Relaxed structures from a DFT study of interstitial H near the interface of SiO2 on Si(110)

They can include metastable forms and reference structures, such as a clean host or a free molecule. Learned potentials proposed many of the starting structures, and made any amorphous part.

A periodic cell (H13O146Si304, charge +1), relaxed in HSE06:
463
Lattice="10.8886 11.5491 0 -10.8886 11.5491 0 -0.1241 0.8352 31.0585" pbc="T T T"
Si 1.528 4.098 0.546
Si 1.519 15.646 0.546
Si -9.384 11.872 0.643
Si 1.504 11.86 0.645
Si -2.958 13.713 0.648
Si -2.926 17.628 0.65
Si -2.913 6.107 0.654
Si 2.869 6.052 0.69
Si 1.441 7.902 0.691
Si -8.167 9.87 0.722
Si 2.73 9.868 0.735
Si 2.864 17.596 0.686
Si 1.435 19.45 0.687
Si -2.824 9.934 0.811
Si 8.064 9.911 0.827
Si -4.264 11.768 0.85
Si 2.896 13.75 0.802
Si 7.901 13.703 0.788
Si -7.975 13.755 0.786
Si 6.683 15.705 0.847
Si -4.21 8.046 0.871
Si 6.679 8.023 0.871
Si 6.613 11.731 0.868
Si -4.215 15.683 0.866
Si 0.041 4.135 2.448
Si 0.027 15.666 2.444
Si 0.024 0.283 2.52
Si -1.345 2.203 2.504
Si -1.365 6.05 2.469
Si 0.009 11.848 2.511
Si -1.385 13.751 2.451
Si -1.371 17.588 2.461
Si -0.002 7.967 2.565
Si -1.349 9.91 2.625
Si -0.001 19.5 2.565
Si -1.343 21.449 2.633
Si 4.071 6.037 2.709
Si -6.897 9.888 2.709
Si 3.996 9.877 2.717
Si 4.073 17.59 2.701
Si -5.511 7.997 2.786
Si 5.383 7.99 2.791
Si -5.54 11.799 2.781
Si 5.337 11.803 2.798
Si -6.828 13.757 2.804
Si 4.053 13.761 2.81
Si -5.483 15.671 2.799
Si 5.41 15.667 2.792
Si 1.294 4.129 4.488
Si -2.699 6.049 4.469
Si 1.301 7.966 4.543
Si -9.586 11.829 4.529
Si 1.295 11.831 4.516
Si -2.702 13.746 4.461
Si 8.178 13.746 4.486
Si 1.287 15.677 4.48
Si -2.698 17.589 4.467
Si 1.304 19.509 4.54
Si 2.657 6.047 4.567
Si -4.061 7.975 4.606
Si 6.831 7.965 4.61
Si -8.25 9.893 4.594
Si -2.706 9.901 4.562
Si 2.637 9.899 4.598
Si 8.184 9.894 4.566
Si -4.067 11.821 4.588
Si 6.824 11.813 4.594
Si -8.249 13.756 4.626
Si 2.634 13.758 4.634
Si -4.05 15.67 4.611
Si 6.84 15.678 4.609
Si 2.66 17.587 4.563
Si -1.38 2.196 6.438
Si -0.037 4.129 6.432
Si -1.388 6.053 6.434
Si -1.387 13.744 6.424
Si -0.038 15.674 6.43
Si -1.389 17.598 6.433
Si -0.032 0.271 6.466
Si 4.061 6.043 6.466
Si -5.462 7.97 6.497
Si -0.032 7.971 6.479
Si 5.426 7.969 6.499
Si -6.828 9.898 6.478
Si -1.38 9.898 6.493
Si 4.059 9.896 6.481
Si -5.462 11.826 6.485
Si -0.032 11.824 6.461
Si 5.424 11.824 6.49
Si -6.827 13.752 6.498
Si 4.06 13.752 6.5
Si -5.455 15.672 6.496
Si 5.431 15.673 6.495
Si 4.061 17.593 6.463
Si -0.03 19.513 6.477
Si -1.377 21.442 6.496
Si 1.341 4.125 8.356
Si 2.707 6.047 8.388
Si -2.756 6.052 8.36
Si -4.116 7.974 8.422
Si 1.349 7.971 8.391
Si 6.773 7.971 8.424
Si -8.18 9.895 8.407
Si -2.756 9.897 8.4
Si 2.708 9.897 8.409
Si 8.133 9.894 8.402
Si -9.54 11.822 8.382
Si -4.113 11.823 8.405
Si 1.347 11.822 8.378
Si 6.777 11.821 8.408
Si -8.186 13.75 8.408
Si -2.752 13.747 8.354
Si 2.702 13.749 8.41
Si 8.135 13.747 8.36
Si -4.109 15.672 8.413
Si 1.34 15.673 8.354
Si 6.78 15.673 8.411
Si -2.756 17.599 8.36
Si 2.706 17.594 8.386
Si 1.349 19.519 8.39
Si -1.381 2.196 10.274
Si -0.027 4.127 10.275
Si 4.062 6.049 10.313
Si -1.384 6.055 10.274
Si -5.468 7.974 10.348
Si -0.015 7.973 10.314
Si -6.829 9.896 10.339
Si -1.378 9.894 10.306
Si 4.06 9.895 10.341
Si -10.911 11.819 10.299
Si -5.472 11.821 10.323
Si -0.022 11.819 10.298
Si 5.417 11.82 10.325
Si -6.831 13.747 10.327
Si -1.382 13.745 10.271
Si 4.058 13.747 10.328
Si -5.471 15.672 10.328
Si -0.027 15.675 10.274
Si 5.417 15.672 10.326
Si -1.384 17.602 10.274
Si 4.062 17.598 10.311
Si -0.015 19.521 10.313
Si -1.377 21.442 10.308
Si 5.42 7.974 10.351
Si 1.332 4.131 12.2
Si -2.742 6.054 12.198
Si 2.698 6.052 12.224
Si -2.729 9.895 12.23
Si 8.159 9.894 12.231
Si -9.557 11.812 12.23
Si -4.098 11.81 12.228
Si 1.332 11.812 12.23
Si 6.792 11.809 12.23
Si -8.211 13.745 12.227
Si -2.747 13.743 12.191
Si 2.678 13.745 12.228
Si 8.142 13.743 12.193
Si -4.098 15.674 12.233
Si 1.332 15.68 12.199
Si 6.79 15.675 12.232
Si -2.742 17.603 12.197
Si 2.698 17.6 12.223
Si -4.1 7.983 12.27
Si 1.338 7.975 12.251
Si 6.789 7.982 12.272
Si -8.189 9.897 12.265
Si 2.699 9.898 12.267
Si 1.338 19.524 12.25
Si -1.364 2.191 14.088
Si -0.026 4.124 14.118
Si -1.386 6.06 14.112
Si 4.085 6.068 14.125
Si -5.469 11.819 14.139
Si 5.42 11.82 14.141
Si -6.817 13.73 14.114
Si -1.365 13.739 14.087
Si 4.072 13.73 14.115
Si -5.479 15.661 14.14
Si -0.027 15.672 14.116
Si 5.41 15.661 14.139
Si -1.386 17.608 14.111
Si 4.084 17.617 14.124
Si -5.47 7.993 14.2
Si -0.018 7.974 14.183
Si 5.419 7.993 14.202
Si -6.848 9.901 14.212
Si -1.387 9.888 14.163
Si 4.041 9.901 14.214
Si -0.022 11.814 14.155
Si -0.019 19.523 14.182
Si -1.388 21.437 14.165
Si -0.023 23.362 14.155
Si 1.465 4.105 15.942
Si 1.464 15.653 15.941
Si -2.816 6.052 15.972
Si 2.718 6.067 16.02
Si -2.812 9.902 16.041
Si 8.077 9.902 16.044
Si -4.101 11.852 16.044
Si 6.787 11.851 16.048
Si -2.677 13.747 16.014
Si 8.212 13.747 16.014
Si -4.099 15.64 16.037
Si 6.79 15.64 16.036
Si -2.817 17.601 15.972
Si 2.716 17.615 16.018
Si 1.301 7.965 16.147
Si -9.559 11.847 16.09
Si 1.329 11.847 16.091
Si -8.115 13.713 16.052
Si 2.774 13.712 16.053
Si 1.299 19.514 16.147
Si -4.184 7.985 16.183
Si 6.704 7.985 16.186
Si -8.221 9.896 16.159
Si 2.669 9.897 16.162
Si 0.177 4.194 17.84
Si -1.385 5.936 17.789
Si 0.176 15.742 17.838
Si -1.387 17.485 17.788
Si -1.248 2.33 17.909
Si -1.472 9.966 17.943
Si -1.249 13.879 17.91
Si -1.471 21.515 17.946
Si 4.037 5.974 17.956
Si -0.214 7.962 17.99
Si -5.431 11.791 17.985
Si -0.046 11.822 18.023
Si 5.46 11.792 17.991
Si -6.761 13.727 17.99
Si 4.128 13.727 17.992
Si -5.425 15.652 17.989
Si 5.463 15.652 17.987
Si 4.035 17.523 17.952
Si -0.215 19.511 17.991
Si -0.044 23.371 18.021
Si -5.614 7.936 18.146
Si -6.904 9.975 18.143
Si 3.986 9.976 18.149
Si 5.277 7.937 18.153
O -2.293 5.507 19.104
O -2.284 14.308 19.122
O 8.605 14.307 19.121
O -2.296 17.056 19.102
H -7.664 13.737 19.178
H 3.225 13.74 19.179
O 0.996 4.338 19.277
O 3.107 5.912 19.308
O -2.351 10.1 19.336
O 8.543 10.107 19.342
O -4.468 11.695 19.316
O 6.424 11.698 19.323
O 0.997 15.887 19.275
O 3.107 17.463 19.305
O -10.031 11.614 19.383
O 0.857 11.613 19.383
O -4.51 15.671 19.367
O 6.38 15.672 19.365
O -7.763 10.295 19.526
O 3.125 10.297 19.531
O -4.817 7.671 19.583
O 6.076 7.675 19.588
Si -2.927 4.134 19.686
Si -2.927 15.684 19.689
Si 1.903 5.323 20.194
Si -3.459 10.844 20.239
Si 7.434 10.848 20.246
Si 1.904 16.872 20.191
Si 0.286 7.922 20.272
Si -9.127 10.664 20.335
Si 1.761 10.666 20.338
Si 0.286 19.469 20.273
O 1.059 9.27 20.731
O 1.059 20.818 20.729
O 1.047 6.568 20.761
O 1.05 18.116 20.761
H -1.033 7.937 20.93
H -1.032 19.484 20.934
Si -4.785 8.184 21.107
Si 6.11 8.185 21.114
O -4.22 9.696 21.086
O 6.674 9.699 21.093
O -2.598 4.125 21.244
O -2.598 15.679 21.245
O -2.81 11.885 21.29
O 8.082 11.89 21.299
O 2.485 16.053 21.444
O 2.481 4.507 21.45
O -8.951 11.457 21.723
O 1.936 11.46 21.726
O -6.261 8.225 21.785
O 4.633 8.227 21.791
O -3.916 7.204 22.082
O -3.91 18.756 22.09
O -5.955 15.511 22.345
O 4.935 15.509 22.345
O -7.819 13.645 22.356
O 3.07 13.645 22.364
Si -7.549 15.229 22.508
Si 3.339 15.229 22.506
Si -2.172 4.597 22.703
Si -2.171 16.142 22.708
O -1.713 6.155 22.79
Si -3.196 12.373 22.78
Si 7.693 12.374 22.789
O -4.287 13.553 22.781
O 6.599 13.552 22.794
O -1.71 17.701 22.795
Si -8.823 12.52 22.927
Si 2.062 12.52 22.933
O -0.94 3.716 23.238
O -0.942 15.256 23.235
Si -2.797 7.265 23.266
Si -2.792 18.81 23.277
O 0.69 1.679 23.413
Si -6.443 8.341 23.387
Si 4.448 8.338 23.393
O -2.475 8.853 23.442
O 0.69 13.228 23.421
Si -4.817 14.955 23.366
Si 6.071 14.958 23.368
O -2.471 20.401 23.449
O -3.534 4.375 23.572
O -3.879 11.155 23.557
O 7.016 11.153 23.566
O -1.87 12.814 23.562
O 9.014 12.825 23.58
O -3.538 15.925 23.57
O -7.676 9.292 23.761
O 3.212 9.285 23.764
Si -0.687 2.288 23.952
O 2.927 4.043 24.042
O 4.105 6.87 24.002
O -5.065 8.911 24.032
O 5.823 8.913 24.041
Si -0.694 13.831 23.961
O 2.929 15.603 24.038
O 4.101 18.424 24
Si -3.661 9.706 24.185
Si 7.231 9.702 24.19
O -8.222 11.78 24.24
O 2.669 11.775 24.241
H 0.404 9.18 24.511
O 0.793 10.044 24.632
H 0.403 20.732 24.552
O 0.795 21.6 24.636
O -3.057 6.838 24.834
Si -8.498 10.268 24.753
Si 2.388 10.264 24.752
O -5.554 14.814 24.812
O 5.339 14.831 24.819
O -3.053 18.389 24.842
Si -6.998 15.34 25.326
Si 3.888 15.354 25.324
Si 3.602 6.69 25.532
Si 3.601 18.253 25.532
O -0.752 2.549 25.57
O 1.997 6.94 25.65
O -0.778 14.08 25.569
O -3.29 9.922 25.741
O 7.6 9.927 25.748
O 2.002 18.517 25.653
O -0.604 7.169 25.924
O -0.6 18.695 25.94
O 3.997 5.222 26.082
Si -2.079 6.493 26.072
O -1.824 16.427 26.137
O 3.996 16.784 26.083
Si -2.081 18.02 26.085
O -1.812 4.896 26.151
O -8.001 10.032 26.284
O 2.879 10.025 26.284
H -4.205 12.258 26.268
H 6.654 12.254 26.254
O -7.639 14.229 26.296
O 3.259 14.24 26.295
O -6.517 7.84 26.37
O 4.356 7.831 26.377
Si -1.404 3.453 26.728
Si 0.801 7.034 26.723
Si -1.42 14.986 26.744
Si 0.807 18.588 26.735
Si -4.101 10.889 26.77
Si 6.769 10.887 26.763
O -5.559 10.266 26.98
O 5.32 10.256 26.977
Si -6.802 9.275 27.06
Si 4.074 9.267 27.065
O -2.766 7.038 27.428
O -2.743 14.349 27.437
O 8.13 14.359 27.4
O -2.76 18.581 27.437
O 1.406 12.84 27.607
O -9.513 12.856 27.617
O 0.83 5.739 27.667
O 1.022 8.279 27.71
Si -8.231 13.831 27.727
Si 2.665 13.835 27.725
O 0.902 17.321 27.703
O 1.003 19.864 27.696
O -0.444 3.568 28.044
O -0.386 15.139 27.984
O -3.377 10.874 28.213
O 7.493 10.91 28.209
O -0.994 12.018 28.374
O 9.86 12.063 28.409
O 2.168 3.632 28.484
O -1.184 9.42 28.52
O 2.194 15.177 28.5
O -1.2 20.997 28.52
Si 0.793 4.459 28.614
O -7.023 8.889 28.623
O 3.862 8.893 28.629
O -7.139 13.049 28.627
O 3.79 13.063 28.606
Si 0.811 16.01 28.612
Si 7.424 14.95 28.708
O -3.512 16.501 28.731
O -3.457 4.973 28.772
Si -3.462 6.59 28.8
Si -10.339 12.122 28.785
Si 0.569 12.107 28.773
Si -3.427 14.906 28.795
Si -3.477 18.097 28.793
O -4.983 7.123 28.883
Si 0.375 9.171 28.872
O 1.136 10.598 28.938
Si -1.94 10.803 28.891
Si 8.923 10.816 28.894
O -4.948 14.389 28.88
O -4.985 18.684 28.875
Si 0.359 20.73 28.873
O 5.964 14.409 28.954
O 1.108 22.168 28.956
Si -6.135 7.991 29.637
Si 4.756 7.989 29.636
Si -6.081 13.614 29.709
Si 4.795 13.603 29.734
H -1.643 2.514 29.871
O -2.587 7.015 30.101
O 8.375 14.445 30.078
O -2.581 14.473 30.118
O -2.604 18.534 30.1
O 0.552 4.835 30.168
O -10.266 12.893 30.218
O 0.702 12.86 30.2
O 0.572 16.395 30.163
O 0.488 8.505 30.336
O 0.473 20.062 30.333
O 3.754 6.999 30.438
O 3.76 18.544 30.439
O -2.056 10.879 30.494
O 8.808 10.918 30.496
H -7.352 10.712 30.637
O -5.375 12.449 30.574
O 5.535 12.442 30.571
O -5.373 8.984 30.651
O 5.512 8.984 30.657
H 3.546 10.709 30.65
O -6.896 14.588 30.71
O 3.996 14.573 30.735
H 5.605 16.536 30.772
H -5.301 16.575 30.796

A periodic cell (H13O146Si304, net moment 1 μB), relaxed in HSE06:
463
Lattice="10.8886 11.5491 0 -10.8886 11.5491 0 -0.1241 0.8352 31.0585" pbc="T T T"
H -1.415 3.693 0.037
Si -2.459 2.708 0.459
Si 1.542 4.107 0.545
Si 1.516 15.65 0.546
Si -9.372 11.867 0.632
Si 1.504 11.866 0.629
Si -2.944 6.125 0.668
Si 2.88 6.059 0.704
Si 1.445 7.904 0.694
Si -8.156 9.869 0.732
Si 2.73 9.875 0.731
Si -2.961 13.736 0.651
Si 2.863 17.597 0.699
Si -2.928 17.658 0.651
Si 1.441 19.453 0.692
Si -2.832 9.954 0.819
Si 8.09 9.96 0.807
Si 6.643 11.786 0.835
Si -7.975 13.756 0.786
Si 2.9 13.758 0.78
Si -4.209 8.067 0.866
Si 6.691 8.07 0.869
Si -4.261 11.79 0.854
Si -4.213 15.709 0.87
Si 6.667 15.725 0.882
Si 0.025 15.673 2.444
Si 0.035 0.293 2.514
Si -1.364 2.181 2.503
Si 0.043 4.111 2.456
Si -1.367 6.034 2.462
Si 0.01 11.851 2.503
Si -1.384 13.757 2.451
Si -1.37 17.599 2.461
Si -0.007 7.958 2.563
Si -1.347 9.911 2.625
Si -0.004 19.513 2.564
Si -1.338 21.466 2.629
Si 4.082 6.056 2.719
Si -6.893 9.89 2.718
Si 4.001 9.897 2.71
Si 4.077 17.588 2.711
Si -5.509 8 2.784
Si 5.39 8.011 2.788
Si -5.541 11.807 2.783
Si 5.35 11.823 2.761
Si -6.827 13.766 2.805
Si 4.045 13.764 2.8
Si -5.483 15.681 2.802
Si 5.402 15.663 2.804
Si 1.301 4.144 4.485
Si -2.696 6.046 4.464
Si 1.302 7.972 4.538
Si -9.582 11.837 4.524
Si 1.291 11.836 4.513
Si 8.183 13.739 4.477
Si -2.702 13.75 4.461
Si 1.287 15.684 4.478
Si -2.698 17.598 4.466
Si 1.303 19.519 4.54
Si 2.664 6.059 4.573
Si -4.056 7.973 4.601
Si 6.836 7.979 4.608
Si -8.248 9.902 4.6
Si -2.705 9.903 4.561
Si 2.637 9.906 4.592
Si 8.185 9.908 4.56
Si -4.065 11.824 4.588
Si 6.816 11.821 4.578
Si -8.248 13.767 4.628
Si 2.63 13.76 4.626
Si -4.047 15.677 4.612
Si 6.843 15.672 4.612
Si 2.657 17.598 4.564
Si -1.384 2.2 6.431
Si -0.034 4.132 6.428
Si -1.388 6.054 6.431
Si -1.386 13.749 6.424
Si -0.038 15.68 6.428
Si -1.388 17.605 6.431
Si -0.03 0.28 6.462
Si 4.067 6.052 6.469
Si -5.459 7.972 6.493
Si -0.032 7.972 6.475
Si 5.43 7.978 6.497
Si -6.825 9.9 6.48
Si -1.38 9.899 6.493
Si 4.056 9.902 6.477
Si -5.46 11.829 6.485
Si -0.034 11.826 6.458
Si 5.422 11.828 6.477
Si -6.825 13.757 6.497
Si 4.059 13.756 6.493
Si -5.453 15.678 6.496
Si 5.434 15.675 6.494
Si 4.062 17.596 6.463
Si -0.031 19.522 6.475
Si -1.377 21.452 6.492
Si 1.341 4.128 8.354
Si -2.754 6.053 8.359
Si 2.708 6.05 8.387
Si -4.115 7.975 8.421
Si 1.348 7.974 8.389
Si 6.775 7.979 8.422
Si -8.178 9.899 8.407
Si -2.756 9.898 8.4
Si 2.707 9.899 8.406
Si 8.135 9.902 8.399
Si -9.538 11.826 8.379
Si -4.111 11.826 8.405
Si 1.347 11.825 8.376
Si 6.776 11.827 8.398
Si -8.184 13.754 8.407
Si -2.751 13.75 8.353
Si 2.703 13.753 8.405
Si 8.138 13.751 8.357
Si -4.108 15.676 8.412
Si 1.34 15.677 8.352
Si 6.779 15.676 8.412
Si -2.755 17.604 8.358
Si 2.707 17.598 8.385
Si 1.35 19.524 8.388
Si -1.381 2.199 10.273
Si -0.026 4.129 10.274
Si -1.384 6.056 10.274
Si 4.062 6.052 10.312
Si -5.467 7.976 10.348
Si -0.015 7.975 10.312
Si 5.421 7.977 10.348
Si -6.828 9.898 10.34
Si -1.378 9.896 10.306
Si 4.06 9.899 10.338
Si -10.909 11.823 10.298
Si -5.471 11.824 10.323
Si -0.022 11.822 10.296
Si 5.417 11.823 10.319
Si -1.381 13.748 10.27
Si 4.057 13.75 10.324
Si -6.83 13.75 10.326
Si -5.47 15.675 10.327
Si -0.026 15.679 10.272
Si 5.418 15.675 10.327
Si -1.383 17.606 10.272
Si 4.062 17.601 10.311
Si -0.014 19.525 10.311
Si -1.376 21.447 10.305
Si 1.332 4.133 12.199
Si -2.742 6.056 12.198
Si 2.699 6.054 12.224
Si 1.338 7.977 12.25
Si -2.728 9.896 12.23
Si 8.16 9.897 12.229
Si -9.556 11.815 12.229
Si -4.097 11.811 12.228
Si 1.332 11.814 12.228
Si 6.791 11.811 12.225
Si -8.209 13.747 12.227
Si -2.746 13.745 12.19
Si 2.678 13.747 12.226
Si 8.142 13.745 12.192
Si -4.098 15.677 12.232
Si 1.332 15.682 12.198
Si 6.79 15.676 12.233
Si -2.741 17.605 12.196
Si 2.698 17.603 12.223
Si 1.338 19.527 12.249
Si -4.1 7.984 12.27
Si 6.789 7.985 12.27
Si -8.188 9.899 12.265
Si 2.7 9.899 12.265
Si -1.365 2.191 14.088
Si -0.026 4.125 14.117
Si -1.387 6.061 14.112
Si 4.085 6.069 14.125
Si -5.468 11.821 14.14
Si 5.42 11.82 14.137
Si -6.816 13.732 14.114
Si -1.364 13.74 14.086
Si 4.071 13.731 14.114
Si -5.478 15.662 14.139
Si -0.025 15.673 14.117
Si 5.41 15.662 14.14
Si -1.386 17.61 14.11
Si 4.084 17.618 14.126
Si -5.47 7.994 14.201
Si -0.018 7.975 14.183
Si 5.42 7.994 14.201
Si -6.848 9.902 14.214
Si -1.388 9.889 14.164
Si 4.04 9.902 14.214
Si -0.021 11.814 14.155
Si -0.018 19.524 14.181
Si -1.388 21.438 14.163
Si -0.022 23.364 14.155
Si 1.465 4.105 15.94
Si 1.465 15.654 15.943
Si -2.817 6.052 15.973
Si 2.717 6.067 16.02
Si -2.813 9.902 16.043
Si 8.077 9.902 16.042
Si -4.101 11.852 16.047
Si 6.786 11.851 16.044
Si -2.676 13.747 16.013
Si 8.211 13.747 16.014
Si -4.098 15.64 16.036
Si 6.79 15.641 16.037
Si -2.815 17.601 15.971
Si 2.718 17.615 16.022
Si 1.299 7.966 16.148
Si -9.559 11.847 16.089
Si 1.329 11.847 16.091
Si -8.114 13.713 16.052
Si 2.775 13.713 16.053
Si 1.3 19.514 16.147
Si -4.187 7.985 16.186
Si 6.704 7.985 16.186
Si -8.22 9.896 16.162
Si 2.669 9.897 16.163
Si 0.175 4.192 17.836
Si -1.387 5.935 17.789
Si 0.178 15.741 17.842
Si -1.385 17.484 17.787
Si -1.25 2.329 17.909
Si -1.474 9.965 17.946
Si -1.248 13.878 17.909
Si -1.471 21.515 17.943
Si 4.035 5.973 17.955
Si -0.216 7.96 17.992
Si -5.431 11.79 17.988
Si -0.046 11.82 18.022
Si 5.461 11.791 17.988
Si -6.761 13.727 17.991
Si 4.13 13.727 17.992
Si -5.424 15.652 17.988
Si 5.467 15.651 17.991
Si 4.036 17.521 17.959
Si -0.215 19.51 17.989
Si -0.045 23.372 18.02
Si -6.905 9.974 18.15
Si 3.986 9.976 18.15
Si -5.613 7.934 18.154
Si 5.276 7.935 18.153
O -2.292 5.505 19.106
O -2.288 14.307 19.117
O 8.606 14.306 19.123
O -2.297 17.055 19.099
H -7.663 13.74 19.178
H 3.227 13.736 19.18
O 0.996 4.334 19.272
O 3.106 5.909 19.306
O -2.349 10.104 19.341
O 8.544 10.105 19.34
O -4.469 11.692 19.32
O 6.428 11.698 19.317
O 0.997 15.885 19.28
O 3.109 17.454 19.312
O -10.031 11.615 19.38
O 0.856 11.609 19.382
O -4.51 15.671 19.367
O 6.383 15.67 19.369
O -7.765 10.298 19.531
O 3.127 10.301 19.532
O -4.813 7.667 19.588
O 6.072 7.669 19.588
Si -2.924 4.133 19.693
Si -2.927 15.683 19.687
Si 1.903 5.317 20.192
Si -3.46 10.843 20.246
Si 7.435 10.846 20.244
Si 1.904 16.869 20.2
Si 0.285 7.916 20.275
Si -9.131 10.666 20.338
Si 1.76 10.664 20.339
Si 0.282 19.468 20.272
O 1.064 9.262 20.725
O 1.054 20.818 20.722
O 1.046 6.561 20.759
O 1.048 18.117 20.759
H -1.031 7.934 20.937
H -1.036 19.482 20.929
Si -4.78 8.177 21.115
Si 6.109 8.182 21.114
O -4.219 9.691 21.088
O 6.671 9.696 21.084
O -2.591 4.124 21.248
O -2.592 15.676 21.241
O -2.816 11.886 21.297
O 8.082 11.886 21.297
O 2.48 4.495 21.444
O 2.477 16.057 21.46
O -8.964 11.457 21.725
O 1.926 11.455 21.727
O -6.259 8.217 21.787
O 4.634 8.225 21.792
O -3.911 7.198 22.089
O -3.907 18.753 22.085
O -5.96 15.498 22.338
O -7.828 13.636 22.362
O 3.056 13.641 22.352
O 4.926 15.5 22.35
Si -7.554 15.219 22.508
Si 3.332 15.222 22.517
Si -2.174 4.587 22.716
Si -2.172 16.143 22.706
O -1.715 6.145 22.802
Si -3.201 12.368 22.791
Si 7.692 12.369 22.79
O -4.291 13.549 22.795
O 6.598 13.547 22.786
O -1.709 17.7 22.79
Si -8.835 12.513 22.938
Si 2.053 12.518 22.933
O -0.948 3.7 23.249
O -0.947 15.253 23.236
Si -2.799 7.253 23.284
Si -2.789 18.811 23.275
O 0.683 1.673 23.429
Si -6.444 8.328 23.391
Si 4.451 8.338 23.397
O 0.682 13.226 23.424
Si 6.065 14.947 23.372
Si -4.821 14.957 23.366
O -2.469 20.402 23.441
O -2.477 8.843 23.453
O -3.545 4.37 23.57
O -3.88 11.144 23.562
O 7.008 11.146 23.558
O -1.874 12.81 23.569
O 9.013 12.81 23.579
O -3.543 15.929 23.56
O -7.678 9.278 23.759
O 3.224 9.295 23.767
Si -0.697 2.277 23.979
O 2.923 4.043 24.037
O 4.1 6.871 24.001
O -5.067 8.902 24.034
O 5.832 8.902 24.041
Si -0.7 13.83 23.968
O 4.101 18.407 23.995
O 2.923 15.576 24.052
Si -3.663 9.696 24.194
Si 7.234 9.7 24.191
O -8.226 11.762 24.239
O 2.666 11.778 24.239
H 0.397 9.181 24.599
O 0.798 10.049 24.624
H 0.383 20.723 24.623
O 0.79 21.589 24.621
O -3.067 6.827 24.846
Si -8.504 10.251 24.753
Si 2.392 10.267 24.757
O -5.554 14.836 24.814
O 5.332 14.806 24.818
O -3.048 18.39 24.838
Si -7.007 15.344 25.327
Si 3.886 15.328 25.34
Si 3.582 6.698 25.529
Si 3.602 18.234 25.53
O -0.772 2.528 25.586
O 1.981 6.973 25.623
O -0.786 14.085 25.573
O 2.002 18.498 25.647
O -3.293 9.916 25.749
O 7.611 9.924 25.744
O -0.624 7.154 25.938
O -0.597 18.701 25.935
O -1.821 4.867 26.138
O 3.966 5.228 26.081
Si -2.095 6.458 26.091
O -1.823 16.433 26.136
O 3.994 16.766 26.082
Si -2.078 18.026 26.085
O -8.011 10.006 26.282
O 2.882 10.031 26.288
H -4.202 12.248 26.286
H 6.676 12.248 26.272
O -7.626 14.214 26.283
O 3.259 14.216 26.312
O -6.517 7.826 26.36
O 4.345 7.831 26.377
Si 0.793 7.026 26.716
Si -1.43 14.99 26.749
Si 0.81 18.578 26.732
Si -1.432 3.428 26.761
Si -4.111 10.876 26.781
Si 6.786 10.88 26.774
O 5.332 10.248 26.966
O -5.573 10.259 26.963
Si -6.807 9.255 27.06
Si 4.078 9.269 27.067
O -2.785 6.987 27.448
O 8.109 14.335 27.404
O -2.759 14.359 27.435
O -2.759 18.589 27.434
O 0.883 5.723 27.631
O -9.491 12.827 27.592
O 1.359 12.84 27.586
O 1.007 8.272 27.706
Si -8.221 13.81 27.715
Si 2.635 13.811 27.732
O 0.887 17.302 27.688
O 1.022 19.842 27.699
O -0.424 3.579 28.026
O -0.409 15.137 27.998
O -3.398 10.848 28.228
O 7.508 10.872 28.218
O -1.02 12.003 28.37
O 9.893 12.017 28.364
O 2.185 3.609 28.468
O -1.197 9.406 28.534
O 2.171 15.164 28.495
O -1.183 20.97 28.515
Si 0.814 4.45 28.593
O -7.014 8.866 28.619
O 3.866 8.902 28.632
O -7.12 13.039 28.616
Si 0.798 16.004 28.614
O 3.705 13.013 28.652
O -3.512 16.516 28.731
O -3.451 4.906 28.805
Si -3.482 6.511 28.819
Si -10.322 12.105 28.769
Si 0.544 12.099 28.764
O 5.827 14.441 28.752
Si -3.433 14.921 28.798
Si 7.382 14.853 28.755
Si -3.474 18.112 28.796
O -5.003 7.068 28.883
Si 0.366 9.162 28.873
O 1.12 10.594 28.926
Si -1.957 10.787 28.901
Si 8.95 10.802 28.887
O -4.952 14.407 28.884
O -4.979 18.703 28.879
Si 0.375 20.719 28.872
O 1.133 22.148 28.946
Si -6.129 7.963 29.636
Si 4.764 8.009 29.645
Si -6.08 13.616 29.707
Si 4.779 13.643 29.679
O 0.645 4.892 30.134
O -2.628 7.005 30.114
O 8.085 14.24 30.095
O -2.585 14.489 30.121
O -2.6 18.547 30.102
O -10.195 12.867 30.195
O 0.681 12.853 30.192
O 0.567 16.405 30.163
O 0.496 8.503 30.338
O 0.491 20.051 30.334
O 3.747 18.544 30.449
O 3.771 7.021 30.457
O -2.061 10.882 30.502
O 8.855 10.876 30.491
O 5.581 12.529 30.534
O -5.363 8.969 30.636
O -5.363 12.459 30.573
O 5.522 9.014 30.654
H -7.331 10.697 30.655
H 3.554 10.72 30.652
O -6.895 14.586 30.709
O 3.989 14.6 30.71
H -5.302 16.59 30.802
H 5.611 16.566 30.789
